Relaxed surfaces of CaSn2P2 (R-3m)

Miller indices refer to the conventional cell with roughly a = 4.0 Å, c = 25.8 Å. A slab's termination, or an adsorbate's site, needn't be the most stable one. Unless it was free, the lattice is the bulk crystal's, which may come from another functional.

A (0001) slab (2 Ca, 4 P and 4 Sn atoms), relaxed in r2SCAN:
10
Lattice="4.0541 0 0 -2.0271 3.511 0 0 0 29.9381" pbc="T T F"
Sn 0 0 7.477
P 2.027 1.17 8.861
Ca 0 2.341 10.649
P 0 0 12.444
Sn 2.027 1.17 13.781
Sn 0 2.341 16.157
P 0 0 17.494
Ca 2.027 1.17 19.289
P 0 2.341 21.077
Sn 0 0 22.461

A (01-12) slab (5 Ca, 10 P and 10 Sn atoms), relaxed in r2SCAN:
25
Lattice="4.0541 0 0 0 8.9666 0 0 0 31.4612" pbc="T T F"
Sn 0 1.849 7.743
P 2.027 0.264 8.416
Ca 0 7.196 9.076
P 2.027 5.204 9.639
Sn 0 3.663 10.27
Sn 2.027 0.905 10.977
P 0 8.282 11.758
Ca 2.027 6.205 12.353
P 0 4.133 12.96
Sn 2.027 2.57 13.761
Sn 0 8.933 14.327
P 2.027 7.328 15.109
Ca 0 5.301 15.731
P 2.027 3.273 16.352
Sn 0 1.669 17.134
Sn 2.027 8.031 17.7
P 0 6.468 18.501
Ca 2.027 4.396 19.109
P 0 2.319 19.703
Sn 2.027 0.73 20.484
Sn 0 6.938 21.191
P 2.027 5.397 21.822
Ca 0 3.405 22.385
P 2.027 1.371 23.046
Sn 0 8.752 23.718

A (0 2 -2 13) slab (8 Ca, 16 P and 16 Sn atoms), relaxed in r2SCAN:
40
Lattice="4.0541 0 0 2.0271 23.0468 0 0 0 24.8681" pbc="T T F"
Sn 4.054 4.37 7.385
P 2.027 6.086 7.572
Ca 4.054 8.003 7.921
P 2.027 10.146 8.253
Sn 4.054 11.854 8.387
Sn 2.027 14.72 8.833
P 4.054 16.381 9.027
Ca 2.027 18.348 9.417
Sn 2.027 22.113 9.514
P 4.054 20.41 9.775
Sn 2.027 1.949 9.903
P 4.054 3.684 10.07
Ca 2.027 5.717 10.394
Sn 2.027 9.62 10.82
P 4.054 7.873 10.897
Sn 4.054 12.252 11.427
P 2.027 13.939 11.462
Ca 4.054 16.051 11.895
P 2.027 18.149 12.347
Sn 4.054 19.865 12.342
P 2.027 1.356 12.521
Sn 2.027 22.686 12.526
Ca 4.054 3.453 12.973
P 2.027 5.566 13.406
Sn 4.054 7.253 13.442
Sn 2.027 9.885 14.048
P 4.054 11.632 13.972
Ca 2.027 13.788 14.474
P 4.054 15.821 14.798
Sn 2.027 17.556 14.965
P 2.027 22.142 15.094
Sn 4.054 20.439 15.354
Ca 2.027 1.157 15.451
P 4.054 3.123 15.841
Sn 2.027 4.785 16.035
Sn 4.054 7.651 16.481
P 2.027 9.358 16.615
Ca 4.054 11.502 16.947
P 2.027 13.418 17.296
Sn 4.054 15.135 17.483

A (01-15) slab (5 Ca, 10 P and 10 Sn atoms), relaxed in r2SCAN:
25
Lattice="4.0541 0 0 2.0271 10.4481 0 0 0 27.0255" pbc="T T F"
Sn 2.027 6.372 7.587
P 4.054 0.548 7.791
Ca 2.027 2.539 7.846
Sn 4.054 9.303 7.849
P 4.054 4.671 7.869
Sn 4.054 4.466 10.47
Ca 4.054 0.586 10.64
P 4.054 8.91 10.589
Sn 2.027 7.195 10.674
P 2.027 2.73 10.772
P 2.027 6.935 13.342
Sn 2.027 2.559 13.406
Ca 4.054 9.098 13.513
Sn 4.054 5.189 13.62
P 4.054 0.812 13.684
P 4.054 5.017 16.253
Sn 4.054 0.552 16.351
Ca 2.027 7.161 16.385
P 4.054 9.286 16.436
Sn 2.027 3.281 16.555
P 2.027 3.077 19.157
Ca 4.054 5.209 19.179
P 2.027 7.2 19.234
Sn 4.054 8.892 19.177
Sn 4.054 1.376 19.439

A (0 1 -1 11) slab (6 Ca, 12 P and 12 Sn atoms), relaxed in r2SCAN:
30
Lattice="4.0541 0 0 2.0271 15.5129 0 0 0 27.4" pbc="T T F"
Sn 4.054 3.069 7.557
P 2.027 4.697 8.145
Ca 4.054 6.476 8.919
Sn 2.027 0.113 9.447
P 2.027 8.486 9.723
P 4.054 1.787 10.01
Sn 4.054 10.144 10.116
Ca 2.027 3.693 10.802
Sn 2.027 12.858 11.296
P 4.054 5.692 11.813
P 4.054 14.515 11.899
Sn 2.027 7.418 12.105
Ca 4.054 0.918 12.762
Sn 4.054 9.936 13.224
P 2.027 2.892 13.731
P 2.027 11.596 13.669
Sn 4.054 4.553 14.176
Ca 4.054 13.571 14.638
Sn 2.027 7.071 15.295
P 2.027 15.487 15.501
P 4.054 8.797 15.587
Sn 2.027 1.631 16.104
Ca 2.027 10.796 16.598
Sn 4.054 4.345 17.284
P 4.054 12.701 17.39
P 2.027 6.002 17.677
Sn 2.027 14.376 17.953
Ca 4.054 8.013 18.481
P 2.027 9.792 19.255
Sn 4.054 11.42 19.843

A (01-18) slab (6 Ca, 12 P and 12 Sn atoms), relaxed in r2SCAN:
30
Lattice="4.0541 0 0 0 12.7507 0 0 0 28.3575" pbc="T T F"
Sn 0 3.786 7.548
P 2.027 5.48 7.854
Ca 0 7.389 8.325
P 2.027 9.502 8.836
Sn 0 11.207 8.925
Sn 2.027 1.22 9.872
P 0 2.931 10.206
Ca 2.027 4.941 10.647
P 0 7.019 11.257
Sn 2.027 8.765 11.341
Sn 0 11.365 12.133
P 2.027 0.335 12.416
Ca 0 2.421 13.026
P 2.027 4.493 13.688
Sn 0 6.263 13.787
Sn 2.027 8.786 14.57
P 0 10.556 14.67
Ca 2.027 12.628 15.331
P 0 1.964 15.941
Sn 2.027 3.684 16.224
Sn 0 6.285 17.017
P 2.027 8.03 17.1
Ca 0 10.108 17.711
P 2.027 12.119 18.152
Sn 0 1.079 18.486
Sn 2.027 3.842 19.433
P 0 5.547 19.521
Ca 2.027 7.66 20.032
P 0 9.57 20.504
Sn 2.027 11.264 20.809
